Relaxed point defects in Ni4B3 (C2/c)

Each is one defect in a periodic cell, named by the atoms that it adds and removes. Nearby atoms may have rearranged, and its site needn't be the most stable one. Unless it was free, the lattice is the bulk crystal's, which may come from another functional.

One interstitial Si atom (B36Ni48Si), relaxed in r2SCAN with the lattice free:
85
Lattice="4.8583 2.3935 -7.6766 0.0131 9.7615 0.0723 9.4722 -2.4267 0.0753" pbc="T T T"
Ni 10.88 3.588 -7.575
Ni 11.451 6.062 -7.558
Ni 8.306 8.513 -7.565
Ni 7.714 10.935 -7.58
Ni 7.722 6.045 -7.545
Ni 14.029 6.058 -7.526
Ni 10.85 8.489 -7.55
B 9.527 2.005 -7.221
B 6.447 4.478 -7.178
B 12.712 9.276 -7.165
B 12.736 4.519 -7.112
B 9.573 6.915 -7.087
B 6.43 9.356 -7.11
Ni 12.778 2.748 -6.093
B 10.78 2.006 -6.041
Ni 6.338 2.761 -6.046
Ni 9.51 5.192 -5.975
Ni 6.35 7.627 -5.988
Ni 12.65 7.596 -5.956
Ni 9.54 10.088 -5.93
B 4.44 1.84 -5.844
B 4.501 3.608 -5.655
B 7.609 4.434 -5.715
B 4.433 6.947 -5.715
B 7.598 9.332 -5.66
B 10.732 6.869 -5.637
Ni 12.085 0.332 -5.439
Ni 5.664 5.193 -5.352
Ni 8.953 2.772 -5.335
Ni 11.971 5.158 -5.285
Ni 8.835 7.669 -5.322
Ni 5.693 10.077 -5.334
B 5.572 2.038 -4.233
Si 11.742 2.2 -4.245
B 8.689 4.519 -4.215
B 11.882 6.949 -4.172
B 5.573 6.966 -4.214
B 8.725 9.41 -4.175
Ni 3.69 1.221 -3.85
Ni 7.411 1.215 -3.767
Ni 6.826 3.66 -3.756
Ni 7.425 6.096 -3.762
Ni 4.276 8.546 -3.788
Ni 4.279 3.678 -3.667
Ni 3.713 6.179 -3.663
Ni 9.993 6.155 -3.71
Ni 6.851 8.546 -3.74
Ni 10.602 8.566 -3.722
Ni 9.886 1.226 -3.5
Ni 10.474 3.789 -3.549
B 5.542 0.358 -3.332
B 2.387 2.737 -3.294
B 8.649 2.835 -3.274
B 2.383 7.737 -3.283
B 8.711 7.695 -3.275
B 5.573 5.276 -3.243
Ni 8.578 -0.394 -2.18
Ni 5.435 2.073 -2.16
Ni 2.32 9.44 -2.176
Ni 2.29 4.511 -2.086
Ni 8.593 4.539 -2.115
Ni 5.508 7.011 -2.135
B 6.694 0.398 -1.851
B 3.545 2.844 -1.777
B 6.708 5.302 -1.796
B 3.569 7.736 -1.841
B 9.894 7.721 -1.802
B 9.852 2.869 -1.743
Ni 4.756 -0.339 -1.586
Ni 1.608 2.093 -1.56
Ni 7.933 2.115 -1.503
Ni 4.804 4.553 -1.466
Ni 1.681 6.99 -1.48
Ni 7.993 6.954 -1.509
B 1.588 0.373 -0.461
B 7.906 0.406 -0.448
B 4.748 2.816 -0.365
B 7.878 5.239 -0.357
B 1.589 5.282 -0.355
B 4.723 7.686 -0.366
Ni 6.615 -1.231 -0.112
Ni 3.448 1.237 0.035
Ni 0.307 3.691 0.004
Ni 0.3 8.539 0.03
Ni 9.168 -1.214 0.053
